Relaxed surfaces of RbCu2TaSe4 (Ama2)

Miller indices refer to the conventional cell with roughly a = 7.7 Å, b = 19.3 Å, c = 5.6 Å. A slab's termination, or an adsorbate's site, needn't be the most stable one. Unless it was free, the lattice is the bulk crystal's, which may come from another functional.

A (010) slab (8 Cu, 4 Rb, 16 Se and 4 Ta atoms), relaxed in r2SCAN+rVV10:
32
Lattice="5.6633 0 0 0 7.6731 0 0 0 33.4733" pbc="T T F"
Se 2.78 1.918 7.926
Rb 2.773 5.755 8.613
Ta 4.206 1.918 9.843
Cu 1.384 1.918 9.897
Se 5.618 3.894 9.898
Se 5.618 7.616 9.898
Cu 4.308 0.001 11.938
Se 2.812 1.918 11.87
Cu 4.308 3.835 11.938
Se 2.808 5.755 12.021
Se 5.626 0.053 13.976
Se 5.626 3.784 13.976
Cu 1.384 5.755 13.987
Ta 4.221 5.755 14.019
Rb 2.822 1.918 15.436
Se 2.802 5.755 15.958
Se 5.634 1.918 17.515
Rb 5.654 5.755 18.038
Ta 1.39 1.918 19.454
Cu 4.215 1.918 19.487
Se 2.794 3.89 19.498
Se 2.794 7.62 19.498
Se 5.639 1.918 21.452
Cu 1.477 3.838 21.535
Cu 1.477 7.672 21.535
Se 5.644 5.755 21.603
Se 2.787 0.057 23.575
Se 2.787 3.779 23.575
Ta 1.375 5.755 23.63
Cu 4.215 5.755 23.576
Rb 5.605 1.918 24.86
Se 5.611 5.755 25.548
